Relaxed structures: P6/mmm YCu5(10-10) on Fm-3m HfO2(111)

4 cells of YCu5(10-10) on 7 of HfO2(111), with [1-21-3] along [1-21]; the film is strained by +0.4% and −4.3% in the plane and +2.3% along its normal. The learned potential PET-MAD placed the film on the substrate, for up to three pairs of terminations. DFT then relaxed up to 6 Å on each side of the interface, with the rest of the substrate held and the rest of the film rigid, and the same atoms of each slab alone.

The strained slab of P6/mmm YCu5(10-10) alone (60 Cu and 12 Y atoms), relaxed in r2SCAN+rVV10:
72
Lattice="0 6.1702 0 -12.4683 -3.0851 0 0 0 25.6" pbc="T T F"
Y -11.636 -2.764 7.033
Cu -5.408 -1.22 7.019
Y -8.522 -0.452 7.03
Cu -11.639 0.32 7.018
Cu -2.295 1.097 7.018
Y -5.403 1.863 7.031
Cu -8.526 2.637 7.018
Y -2.29 4.177 7.031
Cu -3.847 -0.066 8.443
Cu -10.081 1.475 8.442
Cu -0.731 2.249 8.44
Cu -6.965 3.79 8.441
Cu -10.852 -0.652 9.16
Cu -6.197 -0.249 9.157
Cu -1.498 0.119 9.153
Cu -12.431 1.295 9.155
Cu -7.734 1.661 9.156
Cu -3.079 2.066 9.16
Cu -9.315 3.608 9.158
Cu -4.617 3.975 9.157
Cu -11.641 -2.764 9.911
Cu -8.524 -0.451 9.908
Cu -5.407 1.863 9.909
Cu -2.291 4.179 9.908
Cu -10.082 -1.606 11.369
Y -3.845 -0.06 11.363
Cu -6.966 0.708 11.368
Y -10.077 1.482 11.363
Y -0.727 2.254 11.362
Cu -3.849 3.022 11.369
Y -6.961 3.796 11.362
Cu -0.732 5.336 11.368
Cu -11.642 -2.763 12.828
Cu -8.524 -0.449 12.828
Cu -5.407 1.865 12.828
Cu -2.29 4.179 12.828
Cu -10.862 -0.642 13.566
Cu -6.187 -0.256 13.566
Cu -1.511 0.129 13.566
Cu -12.421 1.286 13.566
Cu -7.745 1.672 13.566
Cu -3.07 2.058 13.566
Cu -9.304 3.6 13.566
Cu -4.628 3.986 13.566
Cu -3.85 -0.062 14.263
Cu -10.084 1.48 14.263
Cu -0.733 2.252 14.263
Cu -6.967 3.794 14.263
Cu -5.409 -1.22 15.732
Cu -11.643 0.322 15.732
Cu -2.292 1.094 15.732
Cu -8.526 2.636 15.732
Y -11.644 -2.763 15.783
Y -8.527 -0.449 15.783
Y -5.41 1.865 15.783
Y -2.293 4.179 15.783
Cu -3.852 -0.066 17.318
Cu -10.086 1.476 17.318
Cu -0.735 2.248 17.318
Cu -6.969 3.79 17.318
Cu -10.838 -0.678 17.825
Cu -6.213 -0.225 17.827
Cu -1.486 0.093 17.825
Cu -12.447 1.317 17.827
Cu -7.721 1.636 17.825
Cu -3.096 2.088 17.827
Cu -9.331 3.631 17.827
Cu -4.604 3.949 17.825
Cu -11.645 -2.765 18.57
Cu -8.527 -0.451 18.57
Cu -5.41 1.863 18.57
Cu -2.293 4.177 18.57

The interface (60 Cu, 49 Hf, 98 O and 12 Y atoms), relaxed in r2SCAN+rVV10:
219
Lattice="0 6.1702 0 -12.4683 -3.0851 0 0 0 46.08" pbc="T T F"
O -12.466 -1.029 6.806
O -8.904 -1.029 6.806
O -5.342 -1.029 6.806
O -10.685 2.056 6.806
O -7.123 2.056 6.806
O -3.56 2.056 6.806
O -1.779 5.141 6.806
Hf -10.69 -0.006 7.604
Hf -7.128 -0.006 7.604
Hf -3.565 -0.006 7.604
Hf -8.909 3.079 7.604
Hf -5.346 3.079 7.604
Hf -1.784 3.079 7.604
Hf -0.003 6.164 7.604
O -10.686 -2.058 8.337
O -8.905 1.027 8.337
O -5.343 1.027 8.337
O -1.78 1.027 8.337
O -7.124 4.112 8.337
O -3.561 4.112 8.337
O 0.001 4.112 8.337
O -10.687 -0.002 9.738
O -7.125 -0.002 9.738
O -3.562 -0.002 9.738
O -8.906 3.083 9.738
O -5.343 3.083 9.738
O -1.781 3.083 9.738
O 0 6.168 9.738
Hf -10.693 -2.059 10.48
Hf -8.912 1.026 10.48
Hf -5.35 1.026 10.48
Hf -1.787 1.026 10.48
Hf -7.131 4.111 10.48
Hf -3.568 4.111 10.48
Hf -0.006 4.111 10.48
O -8.906 -1.03 11.208
O -5.344 -1.03 11.208
O -10.687 2.055 11.208
O -7.125 2.055 11.208
O -3.563 2.055 11.208
O 0 2.055 11.208
O -1.782 5.14 11.208
O -10.687 -2.057 12.675
O -8.906 1.028 12.675
O -5.343 1.028 12.675
O -1.781 1.028 12.675
O -7.125 4.113 12.675
O -3.562 4.114 12.675
O 0 4.114 12.675
Hf -8.906 -1.028 13.403
Hf -5.343 -1.028 13.403
Hf -10.687 2.057 13.403
Hf -7.125 2.057 13.403
Hf -3.562 2.057 13.403
Hf 0 2.057 13.403
Hf -1.781 5.142 13.403
O -10.687 0 14.13
O -7.125 0 14.13
O -3.562 0 14.13
O 0 0 14.13
O -8.906 3.085 14.13
O -5.343 3.085 14.13
O -1.781 3.085 14.13
O -8.906 -1.028 15.584
O -5.343 -1.028 15.584
O -10.687 2.057 15.584
O -7.125 2.057 15.584
O -3.562 2.057 15.584
O 0 2.057 15.584
O -1.781 5.142 15.584
Hf -10.687 0 16.311
Hf -7.125 0 16.311
Hf -3.562 0 16.311
Hf 0 0 16.311
Hf -8.906 3.085 16.311
Hf -5.343 3.085 16.311
Hf -1.781 3.085 16.311
O -10.687 -2.057 17.038
O -8.906 1.028 17.038
O -5.343 1.028 17.038
O -1.781 1.028 17.038
O -7.125 4.113 17.038
O -3.562 4.114 17.038
O 0 4.114 17.038
O -10.687 0 18.493
O -7.125 0 18.493
O -3.562 0 18.493
O 0 0 18.493
O -8.906 3.085 18.493
O -5.343 3.085 18.493
O -1.781 3.085 18.493
Hf -10.687 -2.057 19.22
Hf -8.906 1.028 19.22
Hf -5.343 1.028 19.22
Hf -1.781 1.028 19.22
Hf -7.125 4.113 19.22
Hf -3.562 4.114 19.22
Hf 0 4.114 19.22
O -8.906 -1.028 19.947
O -5.343 -1.028 19.947
O -10.687 2.057 19.947
O -7.125 2.057 19.947
O -3.562 2.057 19.947
O 0 2.057 19.947
O -1.781 5.142 19.947
O -10.691 -2.066 21.407
O -8.894 1.03 21.416
O -5.352 1.032 21.41
O -1.776 1.034 21.424
O -7.122 4.107 21.418
O -3.562 4.112 21.421
O -0.006 4.118 21.415
Hf -12.455 -1.024 22.147
Hf -8.92 -1.032 22.149
Hf -5.341 -1.031 22.146
Hf -10.685 2.042 22.147
Hf -7.127 2.06 22.139
Hf -3.559 2.059 22.144
Hf -1.781 5.15 22.153
O -10.678 -0.011 22.859
O -7.117 -0.008 22.889
O -3.582 0.014 22.869
O -12.457 3.08 22.896
O -8.921 3.091 22.882
O -5.343 3.072 22.895
O -1.771 3.101 22.896
O -12.448 -1.016 24.291
O -8.903 -1.036 24.303
O -5.332 -1.04 24.303
O -10.678 2.016 24.298
O -7.157 2.05 24.289
O -3.538 2.066 24.301
O -1.81 5.183 24.299
Hf -7.111 0.013 25
Hf -3.587 0.043 25.025
Hf -12.45 3.063 25.031
Hf -8.933 3.081 25.023
Hf -5.338 3.061 25.034
Hf -1.756 3.115 25.03
Hf -10.709 -0.041 25.07
O -5.356 1.036 25.727
O -10.678 -2.101 25.77
O -8.903 1.001 25.803
O -1.733 1.088 25.794
O -7.123 4.093 25.792
O -3.56 4.102 25.807
O -0.031 4.141 25.771
Cu -0.792 1.399 27.642
Cu -6.988 3.18 27.615
Cu -3.648 4.998 27.645
Cu -9.793 0.686 27.658
Cu -10.788 -1.445 28.223
Cu -12.264 0.445 28.218
Cu -5.984 -1.083 28.526
Cu -7.556 1.005 28.519
Cu -3.054 1.034 28.466
Cu -9.177 2.796 28.538
Cu -4.652 3.078 28.517
Cu -1.424 5.433 28.488
Cu -8.433 -1.178 28.92
Cu -11.545 2.593 28.931
Cu -2.17 3.223 28.897
Cu -5.295 0.993 29.212
Cu -10.034 -2.375 30.524
Y -10.034 0.635 30.481
Y -0.591 1.409 30.472
Y -6.893 2.994 30.523
Cu -0.59 4.431 30.508
Y -3.694 5.218 30.526
Cu -6.927 -0.146 30.581
Cu -3.667 2.177 30.568
Cu -8.455 -1.283 32.03
Cu -5.3 1.021 31.972
Cu -11.543 2.565 32
Cu -2.151 3.323 32.028
Cu -10.759 -1.485 32.732
Cu -6.084 -1.099 32.732
Cu -12.318 0.443 32.732
Cu -7.642 0.829 32.732
Cu -2.967 1.214 32.732
Cu -9.201 2.757 32.732
Cu -4.525 3.143 32.732
Cu -1.408 5.456 32.732
Cu -3.746 -0.907 33.47
Cu -9.98 0.636 33.47
Cu -0.629 1.407 33.47
Cu -6.863 2.95 33.47
Y -8.418 -1.289 34.914
Cu -11.538 -0.521 34.913
Cu -2.187 0.25 34.913
Y -5.301 1.025 34.914
Cu -8.421 1.793 34.913
Y -11.535 2.567 34.914
Y -2.184 3.338 34.914
Cu -5.304 4.107 34.913
Cu -3.747 -0.907 36.372
Cu -9.981 0.636 36.372
Cu -0.629 1.407 36.372
Cu -6.864 2.949 36.372
Cu -10.762 -1.483 37.114
Cu -6.076 -1.107 37.114
Cu -12.311 0.436 37.114
Cu -7.645 0.831 37.114
Cu -2.959 1.207 37.114
Cu -9.194 2.75 37.114
Cu -4.528 3.145 37.114
Cu -1.411 5.458 37.114
Cu -8.419 -1.295 37.824
Cu -5.302 1.018 37.824
Cu -11.536 2.561 37.824
Cu -2.185 3.332 37.824
Y -3.742 -0.911 39.233
Y -9.976 0.632 39.233
Y -0.625 1.403 39.233
Y -6.859 2.946 39.233
Cu -9.983 -2.449 39.26
Cu -6.866 -0.135 39.26
Cu -3.749 2.179 39.26
Cu -0.631 4.493 39.26

The strained slab of P6/mmm YCu5(10-10) alone (60 Cu and 12 Y atoms), relaxed in r2SCAN+rVV10:
72
Lattice="0 6.1702 0 -12.4683 -3.0851 0 0 0 25.6" pbc="T T F"
Cu -3.735 -0.917 7.052
Cu -9.969 0.626 7.052
Cu -0.618 1.397 7.052
Cu -6.852 2.94 7.052
Cu -10.77 -1.466 7.76
Cu -6.051 -1.138 7.76
Cu -12.285 0.405 7.76
Cu -7.653 0.847 7.76
Cu -2.934 1.176 7.76
Cu -9.168 2.719 7.76
Cu -4.536 3.161 7.76
Cu -1.419 5.475 7.76
Cu -8.41 -1.302 8.259
Cu -5.293 1.012 8.259
Cu -11.527 2.554 8.259
Cu -2.176 3.325 8.259
Y -3.734 -0.916 9.821
Y -9.968 0.627 9.821
Y -0.617 1.398 9.821
Y -6.851 2.941 9.821
Cu -9.969 -2.458 9.855
Cu -6.852 -0.145 9.855
Cu -3.735 2.169 9.855
Cu -0.618 4.483 9.855
Cu -8.41 -1.302 11.322
Cu -5.293 1.012 11.322
Cu -11.527 2.555 11.322
Cu -2.176 3.326 11.322
Cu -10.748 -1.494 12.039
Cu -6.072 -1.109 12.039
Cu -12.306 0.434 12.039
Cu -7.631 0.82 12.039
Cu -2.955 1.205 12.039
Cu -9.189 2.748 12.039
Cu -4.514 3.133 12.039
Cu -1.397 5.447 12.039
Cu -3.734 -0.916 12.777
Cu -9.969 0.627 12.777
Cu -0.617 1.398 12.777
Cu -6.851 2.941 12.777
Y -8.407 -1.298 14.221
Cu -11.527 -0.53 14.219
Cu -2.176 0.241 14.219
Y -5.29 1.016 14.221
Cu -8.41 1.784 14.219
Y -11.524 2.558 14.221
Y -2.173 3.329 14.221
Cu -5.293 4.098 14.219
Cu -3.735 -0.916 15.679
Cu -9.969 0.626 15.679
Cu -0.618 1.398 15.679
Cu -6.852 2.94 15.679
Cu -10.751 -1.492 16.421
Cu -6.065 -1.116 16.421
Cu -12.299 0.427 16.421
Cu -7.634 0.822 16.421
Cu -2.948 1.198 16.421
Cu -9.182 2.741 16.421
Cu -4.516 3.135 16.421
Cu -1.399 5.449 16.421
Cu -8.407 -1.304 17.131
Cu -5.29 1.009 17.131
Cu -11.524 2.552 17.131
Cu -2.173 3.323 17.131
Y -3.73 -0.92 18.54
Y -9.964 0.623 18.54
Y -0.613 1.394 18.54
Y -6.848 2.937 18.54
Cu -9.971 -2.458 18.567
Cu -6.854 -0.144 18.567
Cu -3.737 2.17 18.567
Cu -0.62 4.484 18.567
